Relaxed structures: P63/mmc NbSe2(0001) on Fm-3m PbPo(111)

7 cells of NbSe2(0001) on 4 of PbPo(111), with [41-50] along [10-1]; the film is strained by +2.3% and +2.3% in the plane and −1.2% along its normal. The learned potential PET-MAD placed the film on the substrate, for up to three pairs of terminations. DFT then relaxed up to 6 Å on each side of the interface, with the rest of the substrate held and the rest of the film rigid, and the same atoms of each slab alone.

The interface (14 Nb, 24 Pb, 24 Po and 28 Se atoms), relaxed in r2SCAN+rVV10:
90
Lattice="-9.3822 0 0 4.6911 -8.1253 0 0 0 48" pbc="T T F"
Pb 2.289 -4.099 6.906
Pb -0.057 -0.036 6.906
Po -4.687 -5.419 8.436
Po -0.031 -5.423 8.421
Po -7.033 -1.356 8.436
Po -2.377 -1.361 8.421
Pb 2.259 -6.815 10.197
Pb -0.086 -2.752 10.197
Pb -2.384 -6.794 10.662
Pb -4.73 -2.731 10.662
Po -2.346 -4.063 12.348
Po 2.346 -4.063 12.348
Po -4.691 0 12.348
Po 0 0 12.348
Pb -4.691 -5.417 14.263
Pb 0 -5.417 14.263
Pb -7.037 -1.354 14.263
Pb -2.346 -1.354 14.263
Po -2.346 -6.771 16.179
Po 2.346 -6.771 16.179
Po -4.691 -2.708 16.179
Po 0 -2.708 16.179
Pb -2.346 -4.063 18.094
Pb 2.346 -4.063 18.094
Pb -4.691 0 18.094
Pb 0 0 18.094
Po -4.691 -5.417 20.009
Po 0 -5.417 20.009
Po -7.037 -1.354 20.009
Po -2.346 -1.354 20.009
Pb -2.346 -6.771 21.924
Pb 2.346 -6.771 21.924
Pb -4.691 -2.708 21.924
Pb 0 -2.708 21.924
Po -2.346 -4.063 23.839
Po 2.346 -4.063 23.839
Po -4.691 0 23.839
Po 0 0 23.839
Pb -4.641 -5.427 25.642
Pb -7.021 -1.341 25.61
Pb 0.052 -5.382 26.043
Pb -2.307 -1.337 26.006
Po -4.868 -2.764 27.629
Po -2.381 -6.846 27.738
Po 2.507 -6.7 27.681
Po 0.066 -2.652 27.768
Pb -2.376 -4.032 29.14
Pb -4.515 -0.03 29.185
Se -4.133 -5.507 31.628
Se -6.8 -3.172 31.588
Se -0.104 -0.84 31.608
Se -1.467 -7.832 31.74
Se 1.875 -6.643 31.662
Se -0.771 -4.359 31.695
Se -3.446 -2.033 31.652
Nb 3.885 -7.065 33.278
Nb -2.169 -5.87 33.334
Nb 1.285 -4.647 33.301
Nb -4.849 -3.584 33.278
Nb -1.373 -2.357 33.293
Nb -7.539 -1.348 33.297
Nb -4.073 -0.099 33.347
Se -1.453 -7.837 34.903
Se 1.898 -6.628 34.928
Se -4.158 -5.507 34.926
Se -0.773 -4.336 34.907
Se -3.445 -2.063 34.897
Se -0.103 -0.825 34.94
Se -6.786 -3.171 34.964
Se -3.46 -7.417 37.921
Se -0.109 -6.256 37.921
Se -6.14 -5.095 37.921
Se -2.789 -3.935 37.921
Se 0.561 -2.774 37.921
Se -5.47 -1.613 37.921
Se -2.119 -0.452 37.921
Nb 3.912 -7.03 39.535
Nb -2.12 -5.869 39.535
Nb 1.231 -4.708 39.535
Nb -4.8 -3.547 39.535
Nb -1.45 -2.387 39.535
Nb -7.481 -1.226 39.535
Nb -4.13 -0.065 39.535
Se -3.46 -7.42 41.175
Se -0.109 -6.259 41.175
Se -6.14 -5.098 41.175
Se -2.789 -3.937 41.175
Se 0.561 -2.776 41.175
Se -5.47 -1.616 41.175
Se -2.119 -0.455 41.175

The strained slab of P63/mmc NbSe2(0001) alone (14 Nb and 28 Se atoms), relaxed in r2SCAN+rVV10:
42
Lattice="-9.3822 0 0 4.6911 -8.1253 0 0 0 23.04" pbc="T T F"
Se -1.466 -7.808 6.746
Se 1.885 -6.647 6.746
Se -4.146 -5.486 6.746
Se -0.796 -4.325 6.746
Se -6.827 -3.165 6.746
Se -3.476 -2.004 6.746
Se -0.126 -0.843 6.746
Nb 3.897 -7.043 8.396
Nb -2.135 -5.883 8.396
Nb 1.216 -4.722 8.396
Nb -4.815 -3.561 8.396
Nb -1.464 -2.4 8.396
Nb -7.496 -1.24 8.396
Nb -4.145 -0.079 8.396
Se -1.464 -7.815 10.024
Se 1.887 -6.655 10.024
Se -4.145 -5.494 10.024
Se -0.794 -4.333 10.024
Se -6.825 -3.172 10.024
Se -3.475 -2.012 10.024
Se -0.124 -0.851 10.024
Se -3.487 -7.433 12.977
Se -0.136 -6.273 12.977
Se -6.168 -5.112 12.977
Se -2.817 -3.951 12.977
Se 0.534 -2.79 12.977
Se -5.498 -1.63 12.977
Se -2.147 -0.469 12.977
Nb 3.884 -7.046 14.59
Nb -2.147 -5.885 14.59
Nb 1.204 -4.724 14.59
Nb -4.828 -3.564 14.59
Nb -1.477 -2.403 14.59
Nb -7.509 -1.242 14.59
Nb -4.158 -0.081 14.59
Se -3.487 -7.436 16.23
Se -0.136 -6.275 16.23
Se -6.168 -5.114 16.23
Se -2.817 -3.954 16.23
Se 0.534 -2.793 16.23
Se -5.498 -1.632 16.23
Se -2.147 -0.471 16.23
